Relaxed surfaces of NZr (P63/mmc)

Miller indices refer to the conventional cell with roughly a = 3.2 Å, c = 5.5 Å. A slab's termination, or an adsorbate's site, needn't be the most stable one. Unless it was free, the lattice is the bulk crystal's, which may come from another functional.

A (10-10) slab (12 N and 12 Zr atoms), relaxed in r2SCAN:
24
Lattice="3.1861 0 0 0 5.4859 0 0 0 30.6355" pbc="T T F"
Zr 0 4.114 7.727
N 1.593 2.751 8.407
N 1.593 5.478 8.407
Zr 0 1.371 9.24
Zr 1.593 4.114 10.286
N 0 0.013 11.181
N 0 2.73 11.181
Zr 1.593 1.371 12.081
Zr 0 4.114 13.026
N 1.593 0.002 13.937
N 1.593 2.741 13.937
Zr 0 1.371 14.855
Zr 1.593 4.114 15.78
N 0 2.745 16.699
N 0 5.484 16.699
Zr 1.593 1.371 17.61
Zr 0 4.114 18.554
N 1.593 2.756 19.455
N 1.593 5.473 19.455
Zr 0 1.371 20.349
Zr 1.593 4.114 21.396
N 0 0.008 22.229
N 0 2.735 22.229
Zr 1.593 1.371 22.908

A (20-21) slab (32 N and 32 Zr atoms), relaxed in r2SCAN:
64
Lattice="3.1861 0 0 0 22.6269 0 0 0 25.7035" pbc="T T F"
Zr 1.593 4.127 7.823
Zr 0 15.389 7.827
N 0 22.454 7.786
N 0 2.654 8.091
N 1.593 13.864 8.116
Zr 1.593 0.997 8.53
N 0 5.311 8.802
Zr 0 12.463 8.806
N 1.593 16.591 8.806
Zr 0 20.883 9.042
Zr 1.593 9.552 9.132
N 1.593 19.339 9.442
N 0 8.028 9.48
Zr 1.593 6.478 9.946
Zr 0 17.783 9.911
N 0 10.65 10.225
N 1.593 21.985 10.187
Zr 0 3.517 10.297
Zr 1.593 14.832 10.333
N 1.593 1.965 10.819
N 0 13.268 10.872
Zr 0 0.459 11.407
Zr 1.593 11.726 11.441
N 1.593 4.658 11.502
N 0 15.966 11.507
Zr 1.593 20.157 11.621
Zr 0 8.844 11.654
N 0 18.63 12.109
N 1.593 7.299 12.161
Zr 0 5.754 12.713
Zr 1.593 17.094 12.698
N 0 21.298 12.81
N 1.593 9.951 12.894
Zr 1.593 2.867 12.99
Zr 0 14.155 13.005
N 0 1.322 13.542
N 1.593 12.618 13.595
Zr 1.593 22.404 14.05
Zr 0 11.092 14.083
N 0 3.964 14.201
N 1.593 15.283 14.197
Zr 1.593 8.162 14.297
Zr 0 19.523 14.263
N 1.593 17.981 14.832
N 0 6.657 14.885
Zr 1.593 5.105 15.406
Zr 0 16.417 15.37
N 0 9.264 15.516
N 1.593 20.598 15.478
Zr 0 2.144 15.758
Zr 1.593 13.466 15.793
N 1.593 0.594 16.224
N 0 11.91 16.261
Zr 0 21.697 16.572
Zr 1.593 10.366 16.662
N 1.593 3.311 16.901
N 0 14.658 16.898
Zr 1.593 18.785 16.898
Zr 0 7.625 17.173
N 1.593 5.967 17.612
N 0 17.384 17.587
Zr 0 4.495 17.881
N 1.593 8.794 17.917
Zr 1.593 15.859 17.876

A (10-11) slab (24 N and 24 Zr atoms), relaxed in r2SCAN:
48
Lattice="3.1861 0 0 0 12.2814 0 0 0 29.7899" pbc="T T F"
N 0 12.082 7.789
N 1.593 8.598 8.631
Zr 0 10.244 8.63
Zr 1.593 0.803 8.736
N 0 2.532 8.653
Zr 1.593 4.068 8.668
Zr 0 7.094 8.99
N 0 4.949 9.943
N 1.593 11.037 9.995
Zr 0 2.845 10.98
Zr 1.593 8.968 11.039
N 1.593 1.208 11.117
N 0 7.353 11.186
Zr 1.593 5.704 11.39
Zr 0 11.873 11.417
N 1.593 3.654 12.436
N 0 9.814 12.436
Zr 1.593 1.608 13.44
Zr 0 7.736 13.464
N 1.593 6.105 13.652
N 0 12.26 13.653
Zr 0 4.478 13.87
Zr 1.593 10.62 13.886
N 0 2.422 14.887
N 1.593 8.562 14.903
Zr 0 0.363 15.904
Zr 1.593 6.505 15.92
N 0 4.878 16.137
N 1.593 11.005 16.137
Zr 1.593 3.247 16.326
Zr 0 9.375 16.349
N 1.593 1.17 17.354
N 0 7.33 17.353
Zr 0 5.279 18.4
Zr 1.593 11.392 18.373
N 1.593 3.63 18.604
N 0 9.776 18.673
Zr 0 2.015 18.751
Zr 1.593 8.139 18.809
N 1.593 6.035 19.847
N 0 12.227 19.795
Zr 1.593 3.89 20.8
Zr 0 6.916 21.122
N 1.593 8.451 21.137
Zr 0 10.18 21.054
Zr 1.593 0.74 21.16
N 0 2.385 21.159
N 1.593 11.183 22.001

A (21-30) slab (20 N and 20 Zr atoms), relaxed in r2SCAN:
40
Lattice="5.4859 0 0 0 8.4295 0 0 0 25.0812" pbc="T T F"
Zr 4.114 7.69 7.713
N 0.01 6.129 8.019
N 2.733 6.129 8.019
Zr 1.371 4.571 8.152
Zr 4.114 2.271 8.703
N 2.766 0.603 8.904
N 5.462 0.603 8.904
Zr 1.371 7.317 9.247
Zr 4.114 5.434 9.578
N 0.009 3.601 9.819
N 2.734 3.601 9.819
Zr 1.371 1.806 10.194
Zr 4.114 8.419 10.682
N 0.001 6.627 11.02
N 2.742 6.627 11.02
Zr 1.371 4.82 11.262
Zr 4.114 2.995 11.673
N 0.001 1.222 12.044
N 2.742 1.222 12.044
Zr 1.371 7.855 12.364
Zr 4.114 5.993 12.718
N 2.744 4.197 13.037
N 5.485 4.197 13.037
Zr 1.371 2.424 13.408
Zr 4.114 0.599 13.819
N 2.744 7.221 14.061
N 5.485 7.221 14.061
Zr 1.371 5.429 14.399
Zr 4.114 3.613 14.887
N 2.752 1.818 15.262
N 5.477 1.818 15.262
Zr 1.371 8.414 15.503
Zr 4.114 6.532 15.834
N 0.024 4.816 16.177
N 2.719 4.816 16.177
Zr 1.371 3.148 16.379
Zr 4.114 0.848 16.929
N 2.752 7.72 17.063
N 5.476 7.72 17.063
Zr 1.371 6.159 17.368
